Relaxed structures from a DFT study of NH2 adsorbed on bare C54-TiSi2(001)

They can include metastable forms and reference structures, such as a clean host or a free molecule. Learned potentials proposed many of the starting structures, and made any amorphous part.

A slab (2 H, 1 N, 64 Si and 32 Ti atoms), relaxed in r2SCAN+rVV10 with the first 48 atoms held:
99
Lattice="12.5473 0 0 -1.763 12.492 0 0 0 23" pbc="T T F"
Si 4.962 0.254 5
Ti 2.242 0.781 5
Si 12.07 1.307 5
Si 9.447 1.816 5
Ti 6.727 2.342 5
Si 4.008 2.869 5
Si 1.384 3.377 5
Ti 11.212 3.904 5
Si 8.493 4.43 5
Si 5.869 4.939 5
Ti 3.15 5.465 5
Si 0.43 5.992 5
Si 10.354 6.5 5
Ti 7.635 7.027 5
Si 4.915 7.553 5
Si 2.292 8.062 5
Ti -0.428 8.588 5
Si 9.4 9.115 5
Si 6.776 9.623 5
Ti 4.057 10.15 5
Si 1.337 10.676 5
Si -1.286 11.184 5
Ti 8.542 11.711 5
Si 5.822 12.238 5
Ti 0 0 7.127
Si 9.828 0.527 7.127
Si 7.204 1.035 7.127
Ti 4.485 1.562 7.127
Si 1.765 2.088 7.127
Si 11.689 2.596 7.127
Ti 8.97 3.123 7.127
Si 6.25 3.65 7.127
Si 3.627 4.158 7.127
Ti 0.907 4.684 7.127
Si 10.735 5.211 7.127
Si 8.112 5.719 7.127
Ti 5.392 6.246 7.127
Si 2.673 6.773 7.127
Si 0.049 7.281 7.127
Ti 9.877 7.808 7.127
Si 7.157 8.334 7.127
Si 4.534 8.842 7.127
Ti 1.815 9.369 7.127
Si -0.905 9.896 7.127
Si 9.019 10.404 7.127
Ti 6.299 10.931 7.127
Si 3.58 11.457 7.127
Si 0.956 11.965 7.127
Ti 6.251 0.015 9.226
Si 8.007 2.106 9.239
Ti 2.697 3.126 9.244
Ti -0.872 6.249 9.249
Si 9.051 6.713 9.224
Si 6.187 7.354 9.228
Si 0.902 8.313 9.245
Si 7.22 11.954 9.247
Si 3.523 0.588 9.296
Si 0.89 1.089 9.255
Ti 10.742 1.568 9.334
Si 5.421 2.582 9.317
Si -0.031 3.706 9.275
Si 9.907 4.147 9.254
Si 4.495 5.175 9.299
Si 1.868 5.661 9.276
Ti 3.596 7.819 9.341
Si 10.813 8.785 9.34
Si 5.342 9.972 9.286
Si 2.709 10.445 9.259
Ti 0.01 10.95 9.345
Si 9.859 11.442 9.277
Ti 7.181 4.681 9.361
Ti 8.085 9.351 9.376
Si 7.494 6.792 11.111
Ti 8.493 0.817 11.338
Si 1.27 0.027 11.391
Si 11.271 0.104 11.402
Si 5.851 1.187 11.416
Ti 0.34 2.431 11.374
Si 10.095 2.973 11.4
Si 2.241 4.378 11.417
Si -0.227 5.119 11.445
Ti 9.613 5.472 11.371
Si 4.406 6.389 11.372
Ti 1.567 7.028 11.352
Ti 5.774 8.699 11.422
Si 3.057 9.334 11.381
Si 0.546 9.399 11.374
Ti 10.441 10.147 11.404
Si 7.441 10.855 11.419
Si 4.883 11.289 11.439
Ti 2.171 11.76 11.388
Si 3.096 1.924 11.47
Si 7.596 3.299 11.511
Ti 4.902 3.843 11.499
Si 11.417 7.442 11.538
Si 8.355 8.799 12.085
N 6.572 3.85 12.96
H 6.767 4.785 13.311
H 6.51 3.198 13.738

A slab (2 H, 1 N, 64 Si and 32 Ti atoms), relaxed in rev-vdW-DF2 with the first 48 atoms held:
99
Lattice="12.6175 0 0 -1.7729 12.5619 0 0 0 23.1288" pbc="T T F"
Si 4.99 0.255 5.028
Ti 2.255 0.785 5.028
Si 12.138 1.314 5.028
Si 9.5 1.826 5.028
Ti 6.765 2.355 5.028
Si 4.03 2.885 5.028
Si 1.392 3.396 5.028
Ti 11.275 3.926 5.028
Si 8.541 4.455 5.028
Si 5.902 4.967 5.028
Ti 3.168 5.496 5.028
Si 0.432 6.026 5.028
Si 10.412 6.536 5.028
Ti 7.678 7.066 5.028
Si 4.942 7.595 5.028
Si 2.305 8.107 5.028
Ti -0.43 8.636 5.028
Si 9.453 9.166 5.028
Si 6.814 9.677 5.028
Ti 4.08 10.207 5.028
Si 1.344 10.736 5.028
Si -1.293 11.247 5.028
Ti 8.59 11.777 5.028
Si 5.855 12.306 5.028
Ti 0 0 7.167
Si 9.883 0.53 7.167
Si 7.244 1.041 7.167
Ti 4.51 1.571 7.167
Si 1.775 2.1 7.167
Si 11.755 2.611 7.167
Ti 9.02 3.141 7.167
Si 6.285 3.67 7.167
Si 3.647 4.181 7.167
Ti 0.912 4.71 7.167
Si 10.795 5.24 7.167
Si 8.157 5.751 7.167
Ti 5.422 6.281 7.167
Si 2.688 6.811 7.167
Si 0.049 7.322 7.167
Ti 9.932 7.852 7.167
Si 7.197 8.381 7.167
Si 4.559 8.892 7.167
Ti 1.825 9.421 7.167
Si -0.91 9.951 7.167
Si 9.069 10.462 7.167
Ti 6.334 10.992 7.167
Si 3.6 11.521 7.167
Si 0.961 12.032 7.167
Si 3.565 0.583 9.345
Si 0.899 1.074 9.311
Si 8.083 2.081 9.312
Ti 2.702 3.137 9.3
Si -0.038 3.721 9.339
Si 9.939 4.201 9.324
Si 4.52 5.2 9.325
Si 1.855 5.7 9.34
Ti 11.725 6.287 9.297
Si 8.991 6.863 9.329
Si 6.322 7.356 9.296
Si 0.918 8.351 9.313
Si 10.877 8.851 9.339
Ti 8.134 9.432 9.295
Si 5.391 9.995 9.332
Si 2.73 10.489 9.315
Si 9.933 11.499 9.311
Si 7.278 11.99 9.335
Ti 4.538 12.553 9.284
Ti 10.802 1.585 9.408
Si 5.462 2.562 9.382
Ti 7.231 4.697 9.437
Ti 3.624 7.849 9.384
Ti 0.023 10.992 9.388
Ti 8.615 0.765 11.427
Ti 0.38 2.401 11.443
Ti 9.438 5.571 11.421
Si 6.737 6.271 11.401
Si 4.152 6.358 11.448
Ti 1.451 7.024 11.446
Ti 5.807 8.679 11.441
Ti 10.477 10.182 11.442
Ti 2.211 11.814 11.441
Si -0.48 12.519 11.449
Si 11.35 0.068 11.453
Si 5.939 1.14 11.509
Si 3.173 1.932 11.532
Si 10.251 3.084 11.503
Ti 5.028 3.904 11.534
Si 2.271 4.352 11.515
Si -0.454 5.07 11.516
Si 11.333 7.496 11.528
Si 8.609 8.236 11.512
Si 3.102 9.346 11.453
Si 0.556 9.485 11.456
Si 7.678 10.635 11.525
Si 4.999 11.322 11.503
Si 7.728 3.254 11.62
N 6.638 3.684 13.089
H 6.873 4.533 13.616
H 6.521 2.903 13.746

A slab (2 H, 1 N, 64 Si and 32 Ti atoms), relaxed in vdW-DF2 with the first 48 atoms held:
99
Lattice="12.8861 0 0 -1.8106 12.8293 0 0 0 23.621" pbc="T T F"
Si 5.096 0.261 5.135
Ti 2.303 0.802 5.135
Si 12.396 1.342 5.135
Si 9.702 1.865 5.135
Ti 6.909 2.405 5.135
Si 4.116 2.946 5.135
Si 1.421 3.468 5.135
Ti 11.515 4.009 5.135
Si 8.722 4.55 5.135
Si 6.028 5.072 5.135
Ti 3.235 5.613 5.135
Si 0.442 6.154 5.135
Si 10.634 6.676 5.135
Ti 7.841 7.217 5.135
Si 5.048 7.757 5.135
Si 2.354 8.28 5.135
Ti -0.44 8.82 5.135
Si 9.654 9.361 5.135
Si 6.959 9.883 5.135
Ti 4.166 10.424 5.135
Si 1.373 10.964 5.135
Si -1.321 11.486 5.135
Ti 8.773 12.027 5.135
Si 5.979 12.568 5.135
Ti 0 0 7.319
Si 10.093 0.541 7.319
Si 7.399 1.063 7.319
Ti 4.606 1.604 7.319
Si 1.813 2.144 7.319
Si 12.005 2.666 7.319
Ti 9.212 3.207 7.319
Si 6.419 3.749 7.319
Si 3.725 4.27 7.319
Ti 0.931 4.811 7.319
Si 11.025 5.352 7.319
Si 8.331 5.873 7.319
Ti 5.538 6.415 7.319
Si 2.745 6.956 7.319
Si 0.05 7.478 7.319
Ti 10.144 8.019 7.319
Si 7.35 8.559 7.319
Si 4.656 9.081 7.319
Ti 1.864 9.622 7.319
Si -0.929 10.163 7.319
Si 9.262 10.685 7.319
Ti 6.469 11.226 7.319
Si 3.677 11.766 7.319
Si 0.982 12.288 7.319
Si 0.841 1.145 9.436
Ti 6.445 0.001 9.539
Si 3.772 0.497 9.46
Si 8.176 2.156 9.498
Si 5.556 2.667 9.539
Si -0.036 3.847 9.486
Si 10.201 4.192 9.51
Si 1.919 5.804 9.48
Si 9.342 6.928 9.474
Si 6.364 7.494 9.464
Si 1.02 8.528 9.458
Si 10.96 9.128 9.477
Si 5.495 10.235 9.49
Si 2.757 10.645 9.542
Ti -0.019 11.253 9.533
Si 10.089 11.822 9.519
Si 7.47 12.239 9.529
Ti 11.063 1.596 9.575
Ti 2.785 3.176 9.567
Ti 7.405 4.82 9.553
Si 4.645 5.344 9.558
Ti -0.895 6.463 9.57
Ti 3.7 8.007 9.578
Ti 8.288 9.593 9.598
Si 2.065 0.459 11.449
Si 7.779 7.026 11.354
Si -0.326 9.087 11.399
Ti 8.769 0.833 11.574
Ti 0.447 2.541 11.608
Ti 9.849 5.58 11.579
Ti 1.538 7.217 11.608
Ti 5.891 8.85 11.599
Ti 10.377 10.39 11.629
Ti 2.484 12.097 11.616
Si 10.493 2.995 11.749
Ti 5.059 3.944 11.684
Si 2.363 4.747 11.692
Si -0.144 5.061 11.696
Si 4.497 6.511 11.72
Si 2.964 9.52 11.729
Si 12.389 0.121 11.758
Si 8.09 3.463 11.786
Si 7.589 11.112 11.792
Si 5.09 11.278 11.761
Si 6.306 0.688 12.197
Si 2.994 2.556 12.43
Si 11.872 7.063 12.59
Si 8.363 9.049 12.603
N 6.794 3.825 13.112
H 6.908 4.742 13.549
H 6.698 3.124 13.847

A slab (2 H, 1 N, 64 Si and 32 Ti atoms), relaxed in optB88-vdW with the first 48 atoms held:
99
Lattice="12.6778 0 0 -1.7814 12.6219 0 0 0 23.2392" pbc="T T F"
Si 5.014 0.257 5.052
Ti 2.265 0.789 5.052
Si 12.195 1.321 5.052
Si 9.545 1.835 5.052
Ti 6.797 2.366 5.052
Si 4.05 2.899 5.052
Si 1.398 3.412 5.052
Ti 11.329 3.945 5.052
Si 8.581 4.476 5.052
Si 5.93 4.99 5.052
Ti 3.183 5.522 5.052
Si 0.434 6.054 5.052
Si 10.462 6.568 5.052
Ti 7.714 7.1 5.052
Si 4.966 7.632 5.052
Si 2.316 8.146 5.052
Ti -0.433 8.677 5.052
Si 9.498 9.21 5.052
Si 6.847 9.723 5.052
Ti 4.099 10.256 5.052
Si 1.351 10.787 5.052
Si -1.299 11.3 5.052
Ti 8.631 11.833 5.052
Si 5.883 12.365 5.052
Ti 0 0 7.201
Si 9.93 0.532 7.201
Si 7.279 1.046 7.201
Ti 4.532 1.578 7.201
Si 1.783 2.11 7.201
Si 11.811 2.623 7.201
Ti 9.063 3.156 7.201
Si 6.315 3.688 7.201
Si 3.665 4.201 7.201
Ti 0.916 4.733 7.201
Si 10.847 5.265 7.201
Si 8.196 5.779 7.201
Ti 5.448 6.311 7.201
Si 2.701 6.843 7.201
Si 0.049 7.357 7.201
Ti 9.98 7.889 7.201
Si 7.231 8.421 7.201
Si 4.581 8.934 7.201
Ti 1.834 9.466 7.201
Si -0.914 9.999 7.201
Si 9.113 10.512 7.201
Ti 6.364 11.045 7.201
Si 3.617 11.576 7.201
Si 0.966 12.089 7.201
Si 8.119 2.09 9.35
Ti 2.716 3.152 9.333
Ti 11.78 6.315 9.331
Si 6.347 7.387 9.335
Ti 8.172 9.481 9.329
Ti 4.561 12.61 9.322
Si 3.583 0.596 9.39
Si 0.897 1.079 9.351
Si 5.496 2.564 9.437
Si -0.039 3.749 9.376
Si 9.983 4.224 9.367
Si 4.546 5.219 9.364
Si 1.866 5.716 9.378
Si 9.037 6.905 9.372
Ti 3.642 7.886 9.439
Si 0.928 8.388 9.352
Si 10.928 8.886 9.382
Si 5.412 10.05 9.364
Si 2.737 10.542 9.356
Ti 0.021 11.045 9.434
Si 9.983 11.552 9.354
Si 7.314 12.042 9.373
Ti 10.852 1.592 9.46
Ti 7.267 4.723 9.48
Si 11.429 0.044 11.508
Ti 8.669 0.774 11.457
Ti 0.365 2.418 11.471
Ti 9.479 5.612 11.454
Si 6.787 6.329 11.451
Si 4.205 6.362 11.498
Ti 1.482 7.052 11.473
Ti 5.81 8.72 11.465
Si 3.078 9.413 11.506
Si 0.538 9.491 11.506
Ti 10.527 10.214 11.475
Ti 2.209 11.878 11.475
Si -0.479 12.607 11.502
Si 5.996 1.054 11.608
Si 3.164 1.987 11.608
Si 10.304 3.127 11.561
Ti 5.056 3.915 11.568
Si 2.281 4.357 11.573
Si -0.449 5.105 11.577
Si 11.438 7.462 11.622
Si 8.601 8.327 11.591
Si 7.698 10.681 11.582
Si 5.042 11.35 11.555
Si 7.801 3.272 11.669
N 6.677 3.685 13.116
H 6.893 4.537 13.641
H 6.558 2.909 13.773

A slab (2 H, 1 N, 64 Si and 32 Ti atoms), relaxed in RPBE with the first 48 atoms held:
99
Lattice="12.7079 0 0 -1.7856 12.6519 0 0 0 23.2944" pbc="T T F"
Si 5.026 0.257 5.064
Ti 2.271 0.791 5.064
Si 12.225 1.324 5.064
Si 9.568 1.839 5.064
Ti 6.813 2.372 5.064
Si 4.059 2.906 5.064
Si 1.402 3.42 5.064
Ti 11.355 3.954 5.064
Si 8.602 4.487 5.064
Si 5.944 5.002 5.064
Ti 3.19 5.535 5.064
Si 0.435 6.069 5.064
Si 10.486 6.583 5.064
Ti 7.733 7.117 5.064
Si 4.978 7.65 5.064
Si 2.321 8.165 5.064
Ti -0.433 8.698 5.064
Si 9.52 9.232 5.064
Si 6.863 9.746 5.064
Ti 4.109 10.28 5.064
Si 1.354 10.813 5.064
Si -1.302 11.327 5.064
Ti 8.651 11.861 5.064
Si 5.896 12.395 5.064
Ti 0 0 7.218
Si 9.954 0.534 7.218
Si 7.296 1.048 7.218
Ti 4.542 1.582 7.218
Si 1.788 2.115 7.218
Si 11.839 2.629 7.218
Ti 9.085 3.163 7.218
Si 6.33 3.697 7.218
Si 3.673 4.211 7.218
Ti 0.919 4.744 7.218
Si 10.872 5.278 7.218
Si 8.216 5.792 7.218
Ti 5.461 6.326 7.218
Si 2.707 6.86 7.218
Si 0.05 7.374 7.218
Ti 10.003 7.908 7.218
Si 7.249 8.441 7.218
Si 4.592 8.955 7.218
Ti 1.838 9.489 7.218
Si -0.917 10.023 7.218
Si 9.134 10.537 7.218
Ti 6.38 11.071 7.218
Si 3.626 11.604 7.218
Si 0.968 12.118 7.218
Ti 4.571 12.643 9.346
Si 3.585 0.588 9.415
Si 0.907 1.085 9.377
Si 8.139 2.095 9.382
Ti 2.721 3.159 9.361
Si -0.043 3.75 9.41
Si 10.014 4.236 9.389
Si 4.551 5.233 9.391
Si 1.874 5.738 9.412
Ti 11.811 6.332 9.358
Si 9.051 6.915 9.4
Si 6.371 7.411 9.363
Si 0.924 8.407 9.38
Si 10.96 8.911 9.41
Ti 8.193 9.499 9.357
Si 5.425 10.067 9.403
Si 2.752 10.566 9.381
Si 10.003 11.578 9.378
Si 7.335 12.073 9.406
Ti 10.878 1.595 9.475
Si 5.506 2.578 9.451
Ti 7.284 4.73 9.506
Ti 3.651 7.905 9.451
Ti 0.024 11.071 9.454
Si 11.438 0.056 11.527
Ti 8.678 0.767 11.511
Ti 0.382 2.421 11.528
Ti 9.506 5.613 11.505
Si 6.782 6.323 11.479
Si 4.186 6.392 11.52
Ti 1.462 7.071 11.532
Ti 5.851 8.743 11.526
Si 3.123 9.425 11.527
Si 0.562 9.54 11.53
Ti 10.552 10.251 11.527
Ti 2.227 11.899 11.526
Si -0.484 12.62 11.524
Si 5.976 1.155 11.579
Si 3.191 1.946 11.606
Si 10.312 3.116 11.575
Ti 5.064 3.926 11.625
Si 2.287 4.38 11.591
Si -0.456 5.108 11.592
Si 11.415 7.546 11.604
Si 8.668 8.294 11.588
Si 7.733 10.712 11.6
Si 5.036 11.406 11.579
Si 7.776 3.263 11.706
N 6.705 3.702 13.204
H 6.951 4.545 13.729
H 6.596 2.923 13.859

The free adsorbate (2 H and 1 N atoms, net moment 1 μB), relaxed in optB88-vdW:
3
pbc="F F F"
N -0.023 0.43 0.016
H -0.793 -0.26 0.029
H 0.817 -0.17 -0.045

A slab (64 Si and 32 Ti atoms), relaxed in vdW-DF2 with the first 48 atoms held:
96
Lattice="12.8861 0 0 -1.8106 12.8293 0 0 0 23.621" pbc="T T F"
Si 5.096 0.261 5.135
Ti 2.303 0.802 5.135
Si 12.396 1.342 5.135
Si 9.702 1.865 5.135
Ti 6.909 2.405 5.135
Si 4.116 2.946 5.135
Si 1.421 3.468 5.135
Ti 11.515 4.009 5.135
Si 8.722 4.55 5.135
Si 6.028 5.072 5.135
Ti 3.235 5.613 5.135
Si 0.442 6.154 5.135
Si 10.634 6.676 5.135
Ti 7.841 7.217 5.135
Si 5.048 7.757 5.135
Si 2.354 8.28 5.135
Ti -0.44 8.82 5.135
Si 9.654 9.361 5.135
Si 6.959 9.883 5.135
Ti 4.166 10.424 5.135
Si 1.373 10.964 5.135
Si -1.321 11.486 5.135
Ti 8.773 12.027 5.135
Si 5.979 12.568 5.135
Ti 0 0 7.319
Si 10.093 0.541 7.319
Si 7.399 1.063 7.319
Ti 4.606 1.604 7.319
Si 1.813 2.144 7.319
Si 12.005 2.666 7.319
Ti 9.212 3.207 7.319
Si 6.419 3.749 7.319
Si 3.725 4.27 7.319
Ti 0.931 4.811 7.319
Si 11.025 5.352 7.319
Si 8.331 5.873 7.319
Ti 5.538 6.415 7.319
Si 2.745 6.956 7.319
Si 0.05 7.478 7.319
Ti 10.144 8.019 7.319
Si 7.35 8.559 7.319
Si 4.656 9.081 7.319
Ti 1.864 9.622 7.319
Si -0.929 10.163 7.319
Si 9.262 10.685 7.319
Ti 6.469 11.226 7.319
Si 3.677 11.766 7.319
Si 0.982 12.288 7.319
Si 0.848 1.15 9.438
Ti 6.436 0.001 9.543
Si 3.756 0.492 9.459
Si 8.253 2.183 9.524
Si 5.526 2.659 9.476
Si -0.045 3.846 9.489
Si 10.197 4.209 9.499
Ti 7.388 4.828 9.523
Si 1.922 5.803 9.481
Si 9.336 6.935 9.49
Si 6.366 7.505 9.467
Si 1.02 8.524 9.454
Si 10.966 9.132 9.479
Si 5.492 10.236 9.492
Si 2.755 10.64 9.539
Ti -0.014 11.25 9.531
Si 10.086 11.819 9.527
Si 7.467 12.244 9.535
Ti 11.072 1.588 9.582
Ti 2.787 3.179 9.576
Si 4.646 5.341 9.564
Ti -0.896 6.454 9.566
Ti 3.708 7.997 9.586
Ti 8.289 9.594 9.603
Si 7.771 7.023 11.361
Si -0.281 9.134 11.41
Si 2.067 0.472 11.461
Ti 8.726 0.812 11.605
Ti 0.428 2.541 11.61
Ti 5.092 3.857 11.624
Ti 9.839 5.56 11.602
Ti 1.519 7.212 11.606
Ti 5.879 8.849 11.607
Ti 10.385 10.38 11.634
Ti 2.469 12.076 11.61
Si 10.317 2.999 11.709
Si 7.855 3.393 11.672
Si 2.378 4.775 11.694
Si -0.153 5.063 11.716
Si 2.96 9.501 11.722
Si 12.374 0.122 11.758
Si 4.572 6.447 11.761
Si 7.588 11.118 11.791
Si 5.079 11.297 11.752
Si 6.257 0.713 12.21
Si 2.961 2.574 12.45
Si 11.836 7.089 12.527
Si 8.357 9.051 12.595
